Relaxed structures from a DFT study of Mg on Al's site at the threading mixed (a+c) dislocation in AlN (P63mc)

They can include metastable forms and reference structures, such as a clean host or a free molecule. Learned potentials proposed many of the starting structures, and made any amorphous part.

The defect in the dipole's cell (Al335MgN336, charge -1), relaxed in r2SCAN:
672
Lattice="18.421 -18.8895 1.8583 18.7425 18.8895 -2.6399 0 0 9.9566" pbc="T T T"
N 22.887 11.658 -1.552
N 16.704 11.74 -1.475
Al 27.49 7.226 -1.422
N 19.826 11.697 -1.432
N 15.295 14.499 -1.373
Al 25.934 9.853 -1.276
N 18.459 14.416 -1.256
N 21.547 14.377 -1.288
Al 24.433 7.21 -1.082
Al 13.498 9.945 -1.144
Al 26.06 4.579 -1.041
Al 15.111 7.204 -0.995
Al 22.87 9.874 -1.004
Al 24.455 12.521 -1.026
N 17.299 17.148 -0.978
N 20.381 17.097 -0.985
Al 18.258 7.214 -0.882
Al 21.365 7.202 -0.909
Al 16.652 9.92 -0.942
Al 19.783 9.895 -0.894
Al 15.135 12.656 -0.937
Al 27.889 2.022 -0.753
Al 16.836 4.514 -0.792
Al 19.958 4.518 -0.763
Al 23.034 4.52 -0.836
Al 18.294 12.6 -0.801
Al 21.399 12.571 -0.829
Al 34.48 0.996 -0.663
Al 31.418 1.243 -0.654
Al 24.853 1.849 -0.666
Al 18.685 1.818 -0.57
Al 21.774 1.818 -0.592
Al 16.944 15.332 -0.612
Al 20.056 15.285 -0.586
Al 29.577 -0.482 -0.511
Al 23.596 -0.879 -0.366
Al 26.667 -0.804 -0.369
Al 18.892 18.012 -0.287
N 31.798 4.651 -0.234
Al 25.462 -3.563 -0.089
Al 9.438 0.449 -0.069
Al 33.368 3.721 -0.098
N 30.379 -4.29 -0.01
N 7.099 4.415 -0.013
Al 28.65 -3.449 0.131
Al 6.547 0.776 0.053
Al 3.487 0.868 0.055
Al 27.195 -6.24 0.202
Al 13.18 -3.684 0.235
N 28.938 4.639 0.326
N 8.84 7.101 0.31
Al 5.429 3.538 0.386
N 10.377 4.269 0.486
N 27.421 7.257 0.456
N 10.41 9.918 0.469
Al 30.356 -6.124 0.558
N 8.71 -4.667 0.627
Al 8.62 3.432 0.605
N 25.889 9.886 0.608
Al 11.765 -6.377 0.703
Al 7.197 6.208 0.704
N 11.967 7.116 0.661
N 7.165 -7.276 0.785
Al 30.498 3.868 0.751
N 26.031 4.563 0.839
N 24.405 7.214 0.805
N 13.521 9.943 0.773
N 32.635 -1.596 0.905
Al 29.002 6.402 0.861
N 15.126 7.191 0.918
N 22.844 9.89 0.888
N 24.405 12.562 0.861
Al 10.251 -9.021 0.967
Al 10.267 -3.884 0.993
N 13.679 4.41 0.97
Al 10.364 6.124 1.049
N 18.267 7.207 1.021
N 21.36 7.201 0.986
Al 27.466 9.008 1.03
N 16.662 9.921 0.966
N 19.775 9.903 1.005
N 15.155 12.665 0.972
Al 32.229 -3.411 1.099
N 27.933 1.946 1.129
N 16.855 4.494 1.116
N 19.972 4.505 1.137
N 23.037 4.507 1.056
N 18.283 12.615 1.101
N 21.367 12.596 1.067
Al 8.738 -6.417 1.196
N 5.812 -4.575 1.16
N 34.503 1.028 1.243
N 31.439 1.366 1.241
N 24.872 1.822 1.236
Al 11.939 8.974 1.205
N 12.503 1.61 1.334
N 15.609 1.761 1.321
N 18.705 1.799 1.333
N 21.793 1.801 1.309
Al 25.976 6.348 1.307
N 16.906 15.348 1.292
N 20.01 15.317 1.316
N 29.553 -0.536 1.362
Al 27.595 3.735 1.387
Al 13.556 6.257 1.424
Al 24.404 8.986 1.368
Al 13.516 11.785 1.367
N 7.79 -1.97 1.497
N 20.53 -0.909 1.544
N 23.611 -0.902 1.534
N 26.671 -0.841 1.525
Al 12.162 3.438 1.546
Al 22.925 6.305 1.547
Al 15.075 9.022 1.464
Al 22.904 11.653 1.536
N 4.719 -1.837 1.599
N 11.324 -1.329 1.637
N 14.357 -0.996 1.64
N 17.445 -0.92 1.577
Al 34.256 -0.802 1.592
Al 16.714 6.313 1.603
Al 19.838 6.31 1.639
Al 18.219 9.012 1.584
Al 21.329 8.989 1.553
Al 16.689 11.724 1.594
Al 19.823 11.685 1.647
N 18.849 18.049 1.612
N 22.326 -14.386 1.707
N 19.205 -14.334 1.715
Al 7.374 -3.751 1.723
N 22.352 -3.619 1.748
Al 15.323 3.581 1.724
Al 24.609 3.631 1.651
Al 15.257 14.454 1.69
N 19.25 -3.614 1.763
N 25.485 -3.594 1.819
Al 31.315 -0.518 1.761
N 9.413 0.481 1.794
Al 18.452 3.612 1.783
Al 21.549 3.61 1.761
N 33.402 3.78 1.778
Al 18.434 14.389 1.817
Al 21.532 14.356 1.795
Al 18.828 -17.975 1.93
N 16.126 -14.271 1.859
N 20.935 -11.683 1.869
N 24.084 -11.734 1.933
N 22.555 -9.017 1.94
N 20.945 -6.316 1.884
N 24.071 -6.32 1.929
N 16.179 -3.634 1.869
N 6.557 0.816 1.942
Al 26.48 0.993 1.896
Al 29.584 1.375 1.925
N 17.833 -11.642 1.959
N 19.434 -8.989 1.958
N 17.847 -6.307 1.964
Al 4.382 -3.645 1.974
N 28.673 -3.474 2.031
Al 14.13 0.833 2.015
N 3.51 0.895 1.953
Al 17.202 0.896 1.999
Al 20.289 0.905 1.985
Al 23.381 0.917 1.951
Al 33.044 1.998 2.025
N 16.343 -8.978 2.126
N 25.7 -9.025 2.067
N 27.222 -6.259 2.113
N 13.155 -3.758 2.102
Al 17.276 17.113 2.095
Al 20.353 17.072 2.092
Al 20.726 -15.294 2.204
N 14.75 -11.612 2.23
N 14.78 -6.339 2.183
Al 19.025 -1.803 2.218
Al 22.111 -1.8 2.198
Al 25.205 -1.762 2.215
Al 28.303 -1.624 2.221
Al 11.172 0.52 2.181
Al 17.644 -15.252 2.269
Al 15.953 -1.825 2.288
Al 9.489 -1.497 2.335
Al 6.337 -1.02 2.276
Al 3.231 -0.925 2.327
N 5.456 3.572 2.293
Al 19.369 -12.578 2.44
Al 22.474 -12.615 2.422
N 13.262 -8.969 2.435
Al 20.823 -4.506 2.388
Al 23.945 -4.495 2.416
Al 12.903 -1.968 2.397
Al 20.985 -9.901 2.512
Al 19.409 -7.199 2.528
Al 22.513 -7.209 2.503
N 30.407 -6.137 2.48
Al 17.746 -4.507 2.459
N 8.636 3.434 2.495
N 30.401 3.714 2.519
Al 16.302 -12.536 2.613
N 11.705 -11.59 2.647
Al 17.899 -9.88 2.611
Al 24.109 -9.927 2.562
Al 25.654 -7.191 2.614
N 11.713 -6.339 2.582
Al 27.125 -4.407 2.569
Al 2.022 1.803 2.648
N 7.227 6.226 2.614
Al 16.346 -7.205 2.69
Al 14.721 -4.553 2.654
Al 8.189 1.59 2.65
Al 5.106 1.742 2.652
N 28.943 6.381 2.737
Al 27.249 -9.944 2.76
N 10.196 -8.989 2.848
N 10.142 -3.657 2.763
Al 31.957 4.622 2.776
Al 14.833 -9.863 2.863
Al 28.802 -7.116 2.875
N 27.417 8.99 2.915
Al 13.264 -12.504 3.015
Al 13.295 -7.211 3.003
N 32.166 -3.446 2.974
Al 7.1 4.375 3.049
N 10.42 6.124 2.972
N 8.683 -6.359 3.075
Al 11.703 -4.553 3.098
Al 30.425 -4.295 3.078
N 11.973 8.959 3.122
Al 11.782 -9.855 3.249
N 27.507 3.667 3.249
N 25.923 6.317 3.195
N 13.584 6.241 3.335
N 24.365 8.971 3.257
N 13.543 11.788 3.284
Al 10.259 -7.247 3.443
N 12.144 3.448 3.438
Al 29.063 4.639 3.413
N 22.884 6.282 3.441
Al 8.809 7.09 3.37
N 15.093 9.017 3.375
N 21.309 8.982 3.449
N 22.887 11.659 3.426
N 34.223 -0.775 3.483
N 24.546 3.591 3.542
N 16.709 6.299 3.508
N 19.813 6.293 3.539
N 18.217 9.009 3.487
Al 10.382 9.915 3.531
N 16.704 11.738 3.503
N 19.826 11.695 3.546
N 7.276 -3.665 3.589
N 31.288 -0.541 3.628
N 15.301 3.56 3.631
Al 10.421 4.296 3.571
Al 27.483 7.242 3.562
N 15.294 14.497 3.606
Al 8.83 -4.625 3.744
N 18.418 3.587 3.687
N 21.501 3.579 3.66
Al 11.949 7.127 3.721
Al 25.933 9.858 3.702
N 18.461 14.411 3.721
N 21.548 14.376 3.69
N 18.853 -17.949 3.833
N 26.431 0.949 3.795
N 29.543 1.326 3.812
Al 13.498 9.944 3.834
Al 7.214 -7.257 3.882
N 4.317 -3.601 3.866
N 14.104 0.799 3.911
N 17.166 0.864 3.898
N 20.244 0.872 3.886
N 23.33 0.879 3.853
N 33.034 2.033 3.894
Al 26.067 4.58 3.94
Al 24.431 7.211 3.897
Al 32.629 -1.651 3.983
Al 13.656 4.452 4.031
Al 15.111 7.204 3.984
Al 16.652 9.92 4.037
Al 22.87 9.874 3.974
Al 24.454 12.523 3.952
Al 15.135 12.655 4.041
N 17.303 17.133 3.997
N 20.381 17.095 3.994
N 20.754 -15.268 4.106
N 18.984 -1.835 4.117
N 22.071 -1.833 4.099
N 25.167 -1.802 4.116
N 28.254 -1.687 4.111
N 11.154 0.552 4.056
Al 23.036 4.52 4.144
Al 18.258 7.213 4.096
Al 21.366 7.202 4.069
Al 19.783 9.894 4.084
Al 21.399 12.571 4.15
N 17.676 -15.223 4.164
N 15.911 -1.862 4.185
N 9.429 -1.386 4.238
N 6.281 -0.966 4.179
N 3.181 -0.881 4.228
Al 27.901 2.031 4.225
Al 16.836 4.514 4.186
Al 19.959 4.518 4.216
Al 18.295 12.597 4.178
N 19.377 -12.555 4.336
N 22.491 -12.592 4.325
Al 5.826 -4.598 4.257
N 20.793 -4.527 4.288
N 23.927 -4.518 4.324
N 12.883 -2.022 4.277
Al 34.494 0.973 4.324
Al 31.416 1.231 4.321
Al 24.854 1.85 4.319
N 20.984 -9.89 4.412
N 19.387 -7.204 4.424
N 22.505 -7.216 4.407
N 17.705 -4.531 4.352
Al 12.504 1.674 4.404
Al 15.594 1.791 4.395
Al 18.686 1.818 4.408
Al 21.775 1.818 4.387
Al 16.945 15.325 4.366
Al 20.056 15.284 4.392
N 16.304 -12.501 4.499
N 17.884 -9.865 4.504
N 24.121 -9.922 4.469
N 25.663 -7.205 4.527
N 14.661 -4.584 4.538
N 27.121 -4.443 4.486
Al 29.57 -0.481 4.5
N 8.14 1.653 4.541
N 1.985 1.845 4.547
Al 17.364 -17.032 4.555
N 16.307 -7.209 4.579
Al 7.737 -2.044 4.596
Al 20.512 -0.89 4.621
Al 23.596 -0.878 4.613
Al 26.667 -0.801 4.612
N 5.069 1.789 4.551
N 31.9 4.702 4.647
N 27.277 -9.956 4.676
N 14.802 -9.85 4.749
Al 4.687 -1.869 4.676
Al 11.292 -1.213 4.732
Al 14.344 -0.954 4.715
Al 17.429 -0.895 4.654
Al 18.889 18.011 4.69
Al 19.246 -14.369 4.793
Al 22.345 -14.415 4.78
N 28.833 -7.139 4.793
Al 19.239 -3.596 4.842
Al 22.334 -3.599 4.822
Al 33.438 3.698 4.828
N 13.245 -12.481 4.899
Al 20.948 -11.697 4.946
N 13.24 -7.23 4.888
Al 25.464 -3.561 4.889
Al 9.439 0.449 4.91
Al 16.221 -14.3 4.95
Al 17.869 -11.657 5.045
Al 24.077 -11.746 5.002
Al 19.444 -8.988 5.039
Al 22.548 -9.014 5.014
Al 17.853 -6.295 5.047
Al 20.938 -6.303 4.961
Al 24.055 -6.303 5.002
N 11.62 -4.63 4.967
N 30.38 -4.291 4.97
Al 16.178 -3.609 4.953
Al 6.548 0.776 5.031
Al 3.489 0.867 5.034
N 7.101 4.415 4.965
N 11.736 -9.864 5.129
Al 25.679 -9.023 5.134
Al 28.654 -3.445 5.116
Al 16.371 -8.977 5.211
Al 27.196 -6.239 5.181
Al 13.18 -3.683 5.213
Al 14.821 -11.625 5.317
N 10.201 -7.272 5.323
Al 14.802 -6.321 5.276
N 28.952 4.699 5.258
N 8.84 7.101 5.288
Al 5.432 3.538 5.364
N 27.425 7.269 5.443
N 10.41 9.918 5.448
Al 13.311 -8.985 5.531
Al 30.357 -6.125 5.537
N 10.378 4.269 5.464
N 8.711 -4.666 5.605
Al 8.622 3.432 5.583
Al 30.535 3.965 5.638
N 11.967 7.116 5.639
N 25.889 9.89 5.587
Al 11.779 -11.618 5.74
Al 11.767 -6.374 5.68
Al 7.199 6.209 5.683
N 7.165 -7.272 5.763
N 26.056 4.563 5.818
N 24.408 7.214 5.783
N 13.521 9.944 5.751
N 24.405 12.564 5.84
Al 10.253 -9.019 5.944
N 32.632 -1.599 5.886
N 13.68 4.41 5.948
Al 29.012 6.428 5.851
N 15.126 7.191 5.897
N 16.662 9.921 5.944
N 22.845 9.89 5.866
Al 10.268 -3.883 5.971
N 23.046 4.507 6.035
Al 10.365 6.124 6.028
N 18.268 7.207 6
N 21.362 7.2 5.965
Al 27.466 9.018 6.012
N 19.776 9.903 5.984
N 21.367 12.596 6.046
N 15.155 12.665 5.951
N 5.812 -4.574 6.139
Al 32.227 -3.409 6.079
N 27.947 1.963 6.099
N 16.856 4.494 6.094
N 19.975 4.504 6.116
N 18.283 12.616 6.081
Al 8.739 -6.416 6.174
N 34.538 0.981 6.219
N 31.483 1.324 6.208
N 24.878 1.821 6.217
Al 11.939 8.974 6.183
N 29.549 -0.539 6.349
N 12.503 1.61 6.312
N 15.609 1.761 6.299
N 18.706 1.799 6.311
N 21.795 1.8 6.288
Al 25.981 6.348 6.283
Al 24.405 8.987 6.346
Al 13.516 11.785 6.345
N 20.009 15.317 6.294
N 16.905 15.351 6.272
Al 27.646 3.754 6.373
Al 13.557 6.257 6.403
Al 15.075 9.022 6.443
N 17.33 -16.992 6.452
N 7.79 -1.97 6.475
N 20.53 -0.909 6.522
N 23.61 -0.902 6.512
N 26.669 -0.839 6.503
Al 12.162 3.438 6.524
Al 22.928 6.305 6.525
Al 21.329 8.989 6.532
Al 22.904 11.653 6.514
N 4.718 -1.837 6.578
N 11.324 -1.329 6.615
N 14.357 -0.995 6.618
N 17.445 -0.919 6.555
Al 34.256 -0.823 6.573
Al 24.626 3.631 6.626
N 33.513 3.689 6.64
Al 16.714 6.313 6.581
Al 19.839 6.31 6.617
Al 18.219 9.012 6.562
Al 16.689 11.725 6.573
Al 19.823 11.686 6.626
N 18.848 18.049 6.589
N 22.331 -14.385 6.684
N 19.221 -14.333 6.687
Al 7.374 -3.75 6.701
N 19.251 -3.613 6.741
N 22.351 -3.619 6.726
Al 31.293 -0.501 6.745
Al 15.324 3.581 6.702
Al 21.554 3.61 6.739
Al 15.257 14.454 6.668
N 16.179 -14.254 6.822
N 20.94 -11.682 6.846
N 16.179 -3.633 6.847
N 25.484 -3.593 6.797
N 9.413 0.482 6.772
Al 18.454 3.612 6.761
Al 18.433 14.391 6.795
Al 21.532 14.356 6.773
Al 18.834 -17.977 6.911
N 24.086 -11.733 6.912
N 17.842 -11.638 6.937
N 19.436 -8.987 6.936
N 22.556 -9.016 6.918
N 17.848 -6.305 6.942
N 20.946 -6.315 6.862
N 24.072 -6.319 6.907
N 6.558 0.816 6.921
N 3.512 0.895 6.932
Al 23.386 0.918 6.929
Al 26.507 1.003 6.864
N 25.7 -9.025 7.045
Al 4.381 -3.645 6.952
N 28.672 -3.477 7.017
Al 14.13 0.833 6.994
Al 17.203 0.896 6.977
Al 20.29 0.906 6.963
Al 29.679 1.629 6.958
Al 33.081 1.975 6.965
N 16.348 -8.972 7.101
N 27.222 -6.26 7.091
N 13.155 -3.757 7.08
Al 17.274 17.12 7.075
Al 20.351 17.073 7.069
Al 20.735 -15.294 7.182
N 14.778 -11.592 7.199
N 14.781 -6.338 7.161
Al 19.025 -1.802 7.197
Al 22.111 -1.799 7.176
Al 25.206 -1.759 7.193
Al 28.307 -1.615 7.195
Al 11.172 0.52 7.159
Al 17.67 -15.25 7.256
Al 15.953 -1.825 7.267
Al 9.489 -1.497 7.314
Al 6.337 -1.02 7.254
Al 3.231 -0.924 7.305
N 5.46 3.572 7.272
Al 19.375 -12.578 7.418
Al 22.477 -12.615 7.4
N 13.267 -8.967 7.416
Al 17.747 -4.505 7.437
Al 20.823 -4.506 7.366
Al 23.945 -4.494 7.394
Al 12.903 -1.968 7.376
N 30.263 3.543 7.353
Al 20.987 -9.9 7.49
Al 24.11 -9.927 7.54
Al 19.41 -7.198 7.506
Al 22.513 -7.209 7.482
N 30.407 -6.137 7.459
Al 27.123 -4.407 7.547
N 8.638 3.435 7.474
Al 16.317 -12.534 7.599
N 11.712 -11.581 7.61
Al 17.902 -9.877 7.589
Al 25.654 -7.191 7.592
N 11.714 -6.337 7.56
Al 14.722 -4.551 7.632
Al 8.19 1.59 7.629
Al 5.107 1.742 7.63
Al 2.024 1.804 7.626
N 7.228 6.226 7.592
Al 27.25 -9.944 7.738
Al 16.348 -7.201 7.669
N 10.142 -3.656 7.741
Mg 31.986 4.519 7.744
N 28.96 6.338 7.734
Al 14.843 -9.852 7.849
N 10.2 -8.986 7.824
Al 28.802 -7.116 7.853
N 27.419 8.98 7.895
Al 13.299 -12.458 8
Al 13.296 -7.208 7.983
N 32.166 -3.445 7.956
Al 7.101 4.375 8.027
N 10.42 6.124 7.95
N 8.684 -6.358 8.053
Al 11.703 -4.552 8.077
Al 30.42 -4.293 8.053
N 11.973 8.96 8.1
Al 11.785 -9.853 8.233
N 27.498 3.66 8.244
N 25.921 6.314 8.169
N 24.365 8.97 8.235
N 13.584 6.241 8.313
Al 8.809 7.09 8.349
N 13.543 11.789 8.263
Al 10.26 -7.245 8.422
N 12.144 3.448 8.417
Al 29.096 4.577 8.412
N 22.884 6.282 8.42
N 15.093 9.017 8.354
N 21.309 8.983 8.428
N 34.219 -0.769 8.469
N 24.541 3.59 8.518
Al 10.421 4.296 8.549
N 16.709 6.299 8.486
N 19.813 6.294 8.517
N 18.217 9.01 8.465
Al 10.382 9.915 8.51
N 7.276 -3.664 8.568
N 31.293 -0.532 8.62
N 15.301 3.56 8.609
N 21.499 3.578 8.638
Al 8.83 -4.624 8.722
N 18.417 3.587 8.665
Al 11.949 7.127 8.7
N 18.861 -17.952 8.811
N 4.316 -3.6 8.844
N 23.329 0.877 8.831
N 26.429 0.943 8.771
N 29.55 1.339 8.833
Al 7.214 -7.255 8.861
N 14.103 0.798 8.889
N 17.166 0.864 8.876
N 20.243 0.872 8.864
N 33.02 2.065 8.865
Al 32.628 -1.653 8.954
N 11.154 0.552 9.035
Al 13.656 4.452 9.009
N 20.764 -15.267 9.085
N 17.708 -15.225 9.148
N 18.984 -1.835 9.096
N 22.071 -1.834 9.077
N 25.167 -1.804 9.095
N 28.257 -1.689 9.094
Al 5.825 -4.597 9.236
N 15.911 -1.862 9.163
N 9.429 -1.385 9.216
N 6.28 -0.966 9.157
N 3.18 -0.88 9.206
N 19.381 -12.554 9.315
N 22.493 -12.591 9.304
N 17.705 -4.531 9.331
N 20.793 -4.527 9.266
N 23.926 -4.519 9.302
N 12.883 -2.022 9.255
N 20.985 -9.89 9.39
N 24.122 -9.922 9.448
N 19.387 -7.204 9.402
N 22.505 -7.216 9.386
Al 12.504 1.674 9.383
Al 15.594 1.791 9.373
Al 17.366 -17.033 9.526
N 16.304 -12.512 9.486
N 17.885 -9.867 9.482
N 25.663 -7.206 9.505
N 14.66 -4.585 9.517
N 27.118 -4.445 9.464
N 8.14 1.653 9.52
N 1.982 1.845 9.526
N 5.067 1.789 9.53
N 16.307 -7.209 9.558
Al 7.737 -2.044 9.574
Al 17.429 -0.896 9.632
Al 20.512 -0.89 9.599
N 27.277 -9.955 9.655
N 14.809 -9.849 9.734
Al 4.686 -1.868 9.655
Al 11.292 -1.213 9.71
Al 14.343 -0.954 9.694
Al 19.256 -14.368 9.775
Al 22.349 -14.415 9.759
N 13.233 -12.436 9.842
N 28.832 -7.139 9.772
Al 19.238 -3.597 9.82
Al 22.334 -3.599 9.8
Al 16.216 -14.325 9.916
Al 20.949 -11.696 9.925
N 13.239 -7.232 9.867
Al 20.938 -6.303 9.94
N 11.619 -4.631 9.946
Al 16.178 -3.609 9.932
Al 17.866 -11.661 10.023
Al 24.078 -11.745 9.981
Al 19.444 -8.989 10.017
Al 22.548 -9.014 9.993
Al 17.853 -6.295 10.026
Al 24.054 -6.303 9.98
N 11.726 -9.867 10.114
Al 25.679 -9.023 10.112
Al 16.372 -8.977 10.193
Al 14.802 -11.637 10.293
N 10.198 -7.273 10.301
Al 14.801 -6.324 10.255
Al 13.307 -8.992 10.507
Al 11.796 -11.635 10.719
N 17.325 -16.993 11.428
